Relaxed structures from a DFT study of a Si dangling bond (backed by three O) near the interface of SiO2 on Si(001) (model 4)

They can include metastable forms and reference structures, such as a clean host or a free molecule. Learned potentials proposed many of the starting structures, and made any amorphous part.

A periodic cell (H5O109Si165, net moment 1 μB), relaxed in HSE06:
279
Lattice="11.5491 0 0 0 11.5491 0 0.6552 -0.0234 34.7783" pbc="T T T"
Si 10.498 0.009 0.254
O 7.782 7.35 0.292
Si 6.168 11.206 0.377
O 9.936 1.495 0.562
Si 6.227 7.716 0.577
Si 1.324 3.949 0.814
Si 1.313 11.543 0.81
O 6.226 1.188 0.924
Si 10.487 4.197 0.951
O 5.57 6.34 1.118
Si 1.485 7.695 1.093
Si 10.647 7.706 1.106
O 9.711 10.741 1.409
O 5.913 3.766 1.701
Si 1.869 1.95 2.04
Si 9.831 2.263 2.038
Si 6.001 9.548 2.043
Si 5.975 2.192 2.193
Si 1.987 5.717 2.249
Si 1.937 9.694 2.197
Si 5.856 5.289 2.324
Si 9.95 5.902 2.38
Si 9.884 9.448 2.398
Si 3.909 1.882 3.352
Si 4.004 9.597 3.373
Si 7.93 1.945 3.464
Si 7.88 5.718 3.51
Si 7.841 9.512 3.538
Si 0.091 1.921 3.554
Si 3.924 5.629 3.595
Si 0.22 5.747 3.783
Si 0.201 9.631 3.767
Si 3.979 7.667 4.806
Si 3.997 11.52 4.771
Si 7.89 11.522 4.807
Si 3.922 3.704 4.9
Si 7.908 3.811 4.901
Si 7.812 7.617 4.909
Si 0.156 0.046 4.989
Si 0.146 3.774 5.005
Si 0.197 7.686 5.064
Si 5.914 3.785 6.19
Si 5.875 7.654 6.222
Si 5.932 11.54 6.154
Si 2.075 3.754 6.33
Si 9.767 3.806 6.322
Si 2.15 7.678 6.318
Si 9.745 7.656 6.281
Si 2.131 11.536 6.256
Si 9.748 11.527 6.273
Si 5.912 9.607 7.547
Si 5.933 1.884 7.578
Si 2.11 5.72 7.631
Si 5.895 5.715 7.564
Si 9.768 5.742 7.64
Si 2.115 9.616 7.642
Si 9.756 9.586 7.615
Si 2.106 1.86 7.682
Si 9.753 1.88 7.655
Si 7.817 5.737 8.94
Si 7.819 9.582 8.941
Si 4.044 1.898 8.996
Si 7.826 1.892 8.985
Si 11.696 1.868 8.992
Si 4.024 5.715 8.987
Si 11.711 5.733 8.964
Si 4.04 9.61 8.992
Si 11.697 9.58 8.962
Si 7.836 3.838 10.322
Si 11.701 3.815 10.331
Si 4.031 7.649 10.328
Si 11.709 7.646 10.323
Si 7.829 7.653 10.304
Si 7.825 11.493 10.303
Si 11.674 11.495 10.334
Si 4.034 3.816 10.371
Si 4.035 11.535 10.353
Si 2.077 3.81 11.69
Si 5.962 3.84 11.732
Si 9.761 3.848 11.68
Si 2.093 7.625 11.674
Si 5.944 7.638 11.709
Si 9.763 7.648 11.658
Si 2.069 11.497 11.652
Si 5.957 11.527 11.712
Si 9.73 11.513 11.67
Si 2.042 1.865 13.004
Si 9.695 1.914 13.006
Si 2.094 9.563 12.988
Si 5.918 9.58 13.025
Si 9.764 9.574 12.998
Si 6.019 1.912 13.066
Si 2.092 5.718 13.082
Si 5.972 5.742 13.132
Si 9.771 5.759 13.079
Si 4.028 1.805 14.26
Si 11.61 1.891 14.313
Si 7.845 9.611 14.347
Si 11.716 9.594 14.31
Si 11.698 5.771 14.44
Si 3.99 9.504 14.37
Si 7.894 1.998 14.547
Si 4.022 5.69 14.46
Si 7.897 5.779 14.533
Si 4.05 11.455 15.641
Si 11.688 11.518 15.648
Si 3.971 3.652 15.661
Si 11.598 3.783 15.707
Si 7.927 11.504 15.719
Si 3.983 7.627 15.807
Si 7.833 7.778 15.796
Si 11.703 7.752 15.759
Si 7.998 3.94 16.057
Si 2.01 3.362 16.832
Si 2.101 0.288 16.862
Si 5.983 0.044 16.984
Si 9.775 8.146 17.065
Si 9.838 11.255 17.066
O 6.774 4.005 17.177
Si 5.914 7.61 17.151
Si 2.042 7.712 17.155
O 2.037 1.83 17.408
Si 5.431 3.108 17.399
Si 9.953 3.958 17.399
O 5.95 1.582 17.488
O 9.836 9.699 17.602
H 5.96 6.272 17.791
O 1.981 4.337 18.121
O 2.147 10.892 18.169
O 6.068 10.646 18.317
O 9.902 0.716 18.351
O 9.746 7.194 18.387
Si 1.853 5.878 18.57
O 4.639 3.295 18.803
Si 5.589 9.185 18.848
Si 2.438 9.424 18.772
Si 10.351 5.788 18.939
Si 9.84 2.218 18.982
O 4.002 9.262 19.146
O 0.384 5.996 19.249
O 3.106 6.103 19.549
O 8.436 2.373 19.78
O 11.031 2.47 20.068
O 1.643 9.459 20.185
Si 4.581 2.803 20.348
O 6.316 8.818 20.257
O 9.649 5.538 20.378
O 6.031 2.249 20.738
O 5.415 6.382 20.694
O 0.909 0.45 20.783
O 3.61 1.59 20.815
Si 3.955 5.72 20.851
Si 7.556 2.422 21.128
O 4.133 4.141 21.135
Si 6.32 7.576 21.301
Si 11.697 1.752 21.355
Si 1.389 10.557 21.354
O 7.822 7.063 21.492
Si 9.289 6.433 21.684
Si 10.359 9.251 21.711
O 7.697 3.826 21.925
O 10.357 7.627 21.892
O 3.105 6.341 22.057
O 8.013 1.277 22.178
O 1.002 2.824 22.232
O 2.745 10.943 22.156
Si 3.627 0.77 22.254
O 11.777 9.873 22.267
O 10.6 1.141 22.357
H 4.988 0.387 22.621
O 9.104 9.858 22.558
O 5.695 7.972 22.736
O 9.32 5.488 23.008
Si 9.271 1.393 23.203
Si 8.432 4.172 23.323
O 3.035 1.768 23.401
Si 1.917 2.921 23.587
Si 2.849 5.978 23.594
O 9.306 2.898 23.806
O 2.563 4.397 23.767
O 1.558 6.853 24.04
Si 8.757 10.258 24.081
O 9.165 0.262 24.339
Si 5.395 7.543 24.261
O 4.199 6.455 24.377
O 7.179 10.142 24.36
O 7.353 4.453 24.492
O 1.058 2.642 24.94
O 6.746 6.932 24.933
O 9.579 9.248 25.018
O 5.048 8.868 25.125
Si 0.926 7.065 25.5
Si 7.245 5.574 25.639
Si 6.128 9.996 25.573
O 11.176 6.114 25.724
O 11.984 8.582 25.826
O 5.219 2.406 25.904
O 5.329 11.363 25.859
H 5.461 3.283 26.215
Si 10.495 9.045 26.322
O 8.657 5.696 26.389
Si 0.933 2.302 26.511
O 2.114 6.566 26.476
Si 5.506 1.112 26.809
O 11.265 1.278 26.768
O 6.146 5.129 26.759
Si 10.066 6.255 26.903
O 6.983 9.537 26.888
O 2.277 1.575 27.016
O 9.916 7.834 27.237
O 10.427 10.392 27.167
O 7.006 1.073 27.398
O 0.706 3.613 27.429
Si 10.661 0.262 27.863
O 2.699 10.684 27.933
Si 2.604 6.583 28.003
O 4.524 1.023 28.112
Si 5.728 5.914 28.125
O 4.135 6.102 28.127
Si 2.942 0.722 28.2
O 10.582 5.456 28.209
O 6.554 7.298 28.24
Si 6.438 8.913 28.276
O 4.869 9.246 28.251
O 9.343 0.953 28.459
O 2.472 8.104 28.504
Si 11.918 4.634 28.632
Si 3.351 9.429 28.705
Si 7.824 1.346 28.751
O 1.635 5.622 28.858
O 7.638 2.905 29.141
O 11.629 11.489 29.107
O 6.177 5.067 29.404
O 7.224 9.519 29.549
O 2.312 1.093 29.662
O 7.278 0.516 30.016
O 11.657 3.911 30.04
Si 6.736 3.763 30.157
Si 0.955 0.472 30.343
O 3.413 9.729 30.271
O 5.445 2.971 30.74
Si 7.309 10.626 30.739
H 7.094 6.864 30.798
O 11.632 1.563 31.143
O 7.651 4.248 31.4
O 1.316 10.808 31.358
Si 11.675 3.145 31.456
O 6.879 7.478 31.501
Si 2.533 9.773 31.603
O 8.665 10.565 31.636
O 6.026 10.535 31.713
O 2.012 8.298 32.038
Si 5.013 2.62 32.266
O 1.458 3.337 32.325
O 4.358 7.121 32.278
O 4.531 1.098 32.352
O 10.46 3.657 32.379
Si 5.912 7.016 32.701
O 3.581 10.263 32.725
Si 4.938 11.131 32.74
O 3.913 3.652 32.819
O 2.213 5.735 32.838
Si 2.868 7.207 32.891
Si 7.191 4.217 32.964
Si 9.213 10.313 33.142
O 6.324 2.87 33.191
O 6.255 5.511 33.184
O 9.551 8.734 33.196
Si 2.458 4.18 33.259
O 10.074 6.125 33.307
O 10.595 11.083 33.561
Si 10.023 4.525 33.681
O 8.455 4.18 33.943
O 6.161 8.032 33.94
Si 9.791 7.476 34.175
O 8.088 10.801 34.207
H 2.744 0.017 34.341
O 5.484 11.095 34.25
O 2.904 7.691 34.423

A periodic cell (H5O109Si165, charge -1), relaxed in HSE06:
279
Lattice="11.5491 0 0 0 11.5491 0 0.6552 -0.0234 34.7783" pbc="T T T"
Si 10.496 0.008 0.251
O 7.784 7.35 0.29
Si 6.165 11.206 0.374
O 9.935 1.494 0.561
Si 6.23 7.716 0.574
Si 1.324 3.95 0.809
Si 1.312 11.543 0.809
O 6.226 1.188 0.922
Si 10.486 4.197 0.946
O 5.572 6.34 1.116
Si 1.487 7.696 1.091
Si 10.649 7.707 1.103
O 9.709 10.739 1.405
O 5.914 3.766 1.699
Si 1.869 1.951 2.037
Si 9.831 2.264 2.037
Si 6.002 9.548 2.041
Si 5.975 2.192 2.192
Si 1.987 5.718 2.247
Si 1.937 9.694 2.197
Si 5.857 5.289 2.323
Si 9.951 5.902 2.376
Si 9.884 9.448 2.397
Si 3.909 1.881 3.351
Si 4.005 9.596 3.372
Si 7.931 1.945 3.463
Si 7.882 5.718 3.508
Si 7.841 9.511 3.537
Si 0.092 1.921 3.552
Si 3.925 5.629 3.593
Si 0.22 5.747 3.78
Si 0.2 9.631 3.766
Si 3.98 7.666 4.805
Si 3.999 11.519 4.77
Si 7.891 11.521 4.806
Si 3.923 3.703 4.899
Si 7.91 3.811 4.9
Si 7.814 7.617 4.909
Si 0.157 0.046 4.989
Si 0.146 3.774 5.003
Si 0.197 7.686 5.064
Si 5.915 3.784 6.19
Si 5.876 7.652 6.222
Si 5.934 11.539 6.155
Si 2.076 3.753 6.329
Si 9.768 3.805 6.323
Si 2.151 7.678 6.318
Si 9.745 7.655 6.282
Si 2.132 11.535 6.256
Si 9.749 11.526 6.274
Si 5.913 9.606 7.548
Si 5.934 1.883 7.579
Si 2.111 5.719 7.631
Si 5.897 5.714 7.564
Si 9.769 5.74 7.641
Si 2.116 9.615 7.642
Si 9.757 9.586 7.616
Si 2.107 1.859 7.681
Si 9.755 1.879 7.656
Si 7.819 5.735 8.943
Si 7.82 9.581 8.943
Si 4.045 1.897 8.996
Si 7.827 1.891 8.988
Si 11.698 1.867 8.993
Si 4.024 5.714 8.987
Si 11.713 5.732 8.966
Si 4.041 9.608 8.994
Si 11.698 9.578 8.964
Si 7.838 3.837 10.326
Si 11.704 3.813 10.334
Si 4.032 7.647 10.33
Si 11.712 7.644 10.326
Si 7.831 7.651 10.307
Si 7.826 11.492 10.306
Si 11.676 11.494 10.336
Si 4.035 3.814 10.371
Si 4.035 11.534 10.354
Si 2.081 3.808 11.694
Si 5.96 3.838 11.733
Si 9.765 3.847 11.683
Si 2.095 7.622 11.678
Si 5.944 7.635 11.712
Si 9.765 7.645 11.661
Si 2.071 11.495 11.656
Si 5.956 11.526 11.715
Si 9.732 11.511 11.673
Si 2.044 1.864 13.009
Si 9.697 1.913 13.008
Si 2.096 9.56 12.993
Si 5.917 9.578 13.026
Si 9.768 9.572 12.999
Si 6.018 1.911 13.069
Si 2.095 5.714 13.087
Si 5.972 5.738 13.135
Si 9.775 5.756 13.084
Si 4.029 1.8 14.267
Si 11.611 1.891 14.318
Si 7.847 9.609 14.343
Si 11.719 9.588 14.316
Si 11.703 5.77 14.448
Si 3.992 9.499 14.378
Si 7.895 2.002 14.549
Si 4.023 5.693 14.468
Si 7.897 5.771 14.535
Si 11.69 11.515 15.647
Si 3.97 3.651 15.663
Si 11.585 3.782 15.715
Si 4.052 11.449 15.65
Si 7.934 11.504 15.709
Si 3.983 7.626 15.823
Si 11.713 7.748 15.77
Si 7.838 7.772 15.785
Si 8.004 3.938 16.072
Si 2.003 3.364 16.83
Si 2.099 0.284 16.87
Si 5.997 0.038 16.982
Si 9.775 8.135 17.062
Si 9.839 11.25 17.064
O 6.767 4.003 17.177
Si 5.928 7.608 17.15
Si 2.046 7.726 17.179
O 2.037 1.831 17.398
Si 5.427 3.102 17.405
Si 9.952 3.96 17.424
O 5.959 1.579 17.472
O 9.824 9.692 17.559
H 5.976 6.262 17.771
O 1.975 4.344 18.11
O 2.14 10.894 18.174
O 9.902 0.723 18.327
O 6.106 10.64 18.308
O 9.721 7.164 18.358
Si 1.849 5.881 18.577
O 4.624 3.272 18.8
Si 2.449 9.44 18.808
Si 5.619 9.184 18.851
Si 9.852 2.208 18.992
Si 10.342 5.795 18.973
O 4.029 9.276 19.103
O 0.381 6 19.245
O 3.108 6.086 19.549
O 8.454 2.365 19.793
O 11.063 2.46 20.048
O 1.716 9.464 20.233
O 6.33 8.809 20.258
Si 4.584 2.788 20.355
O 9.651 5.55 20.405
O 6.042 2.232 20.707
O 5.412 6.392 20.681
O 0.943 0.454 20.805
O 3.613 1.583 20.829
Si 3.965 5.715 20.851
Si 7.559 2.404 21.134
O 4.154 4.136 21.133
Si 6.336 7.567 21.308
Si 11.713 1.744 21.353
Si 1.349 10.535 21.414
O 7.807 7.011 21.524
Si 10.312 9.307 21.452
Si 9.319 6.468 21.728
O 7.681 3.807 21.931
O 10.345 7.653 21.955
O 3.114 6.331 22.057
O 8 1.259 22.183
O 1.011 2.835 22.225
O 2.729 10.942 22.204
Si 3.612 0.756 22.27
O 10.593 1.181 22.348
O 11.741 9.87 22.293
O 9.083 9.85 22.515
H 4.979 0.386 22.634
O 5.682 7.972 22.731
O 9.324 5.462 23.022
Si 9.265 1.37 23.205
Si 8.428 4.159 23.322
O 3.042 1.78 23.412
Si 1.919 2.928 23.579
Si 2.851 5.982 23.594
O 9.272 2.873 23.827
O 2.566 4.402 23.777
O 1.563 6.856 24.036
Si 8.774 10.227 24.017
O 9.179 0.236 24.335
Si 5.394 7.55 24.256
O 7.186 10.146 24.35
O 4.198 6.462 24.383
O 7.34 4.45 24.491
O 1.054 2.65 24.936
O 6.741 6.938 24.936
O 9.546 9.233 25.028
O 5.053 8.872 25.13
Si 0.918 7.077 25.485
Si 7.246 5.577 25.626
Si 6.145 10.001 25.553
O 11.178 6.114 25.723
O 11.977 8.588 25.828
O 5.204 2.411 25.91
O 5.333 11.362 25.859
H 5.48 3.285 26.199
Si 10.478 9.045 26.304
O 8.653 5.696 26.39
Si 0.929 2.303 26.499
O 2.105 6.581 26.474
Si 5.502 1.112 26.8
O 11.262 1.28 26.766
O 6.15 5.134 26.758
Si 10.063 6.26 26.894
O 6.982 9.545 26.888
O 2.272 1.573 27.012
O 9.918 7.834 27.241
O 10.425 10.385 27.171
O 7.001 1.087 27.398
O 0.707 3.607 27.431
Si 10.656 0.258 27.851
O 2.688 10.682 27.936
Si 2.598 6.586 27.994
O 4.521 1.016 28.108
Si 5.723 5.919 28.116
O 4.13 6.104 28.123
Si 2.939 0.721 28.19
O 10.578 5.455 28.204
O 6.547 7.304 28.257
Si 6.435 8.921 28.265
O 4.864 9.251 28.255
O 9.342 0.954 28.459
O 2.472 8.101 28.519
Si 11.914 4.637 28.621
Si 7.824 1.353 28.743
Si 3.347 9.43 28.702
O 1.634 5.621 28.854
O 7.643 2.912 29.142
O 11.622 11.495 29.105
O 6.169 5.073 29.404
O 7.215 9.523 29.549
O 2.312 1.094 29.658
O 7.278 0.525 30.014
O 11.653 3.919 30.037
Si 6.736 3.77 30.149
Si 0.952 0.476 30.333
O 3.413 9.735 30.271
O 5.447 2.975 30.738
H 7.023 6.923 30.738
Si 7.305 10.633 30.73
O 11.635 1.568 31.143
Si 11.674 3.151 31.447
O 7.65 4.251 31.398
O 1.312 10.814 31.356
O 6.886 7.484 31.503
Si 2.53 9.782 31.598
O 8.66 10.568 31.633
O 6.027 10.547 31.713
O 2.011 8.307 32.041
Si 5.013 2.627 32.262
O 1.455 3.348 32.322
O 4.359 7.127 32.275
O 4.528 1.107 32.357
O 10.459 3.657 32.377
Si 5.913 7.02 32.695
O 3.578 10.271 32.723
Si 4.935 11.138 32.737
O 3.912 3.66 32.813
O 2.213 5.744 32.84
Si 2.87 7.216 32.888
Si 7.189 4.224 32.959
Si 9.21 10.315 33.136
O 6.322 2.877 33.192
O 6.251 5.516 33.182
O 9.55 8.736 33.194
Si 2.457 4.186 33.253
O 10.078 6.127 33.304
O 10.592 11.084 33.559
Si 10.022 4.526 33.675
O 8.454 4.188 33.94
O 6.167 8.034 33.936
Si 9.793 7.478 34.171
O 8.086 10.801 34.205
O 5.481 11.098 34.248
H 2.743 0.013 34.34
O 2.91 7.695 34.423
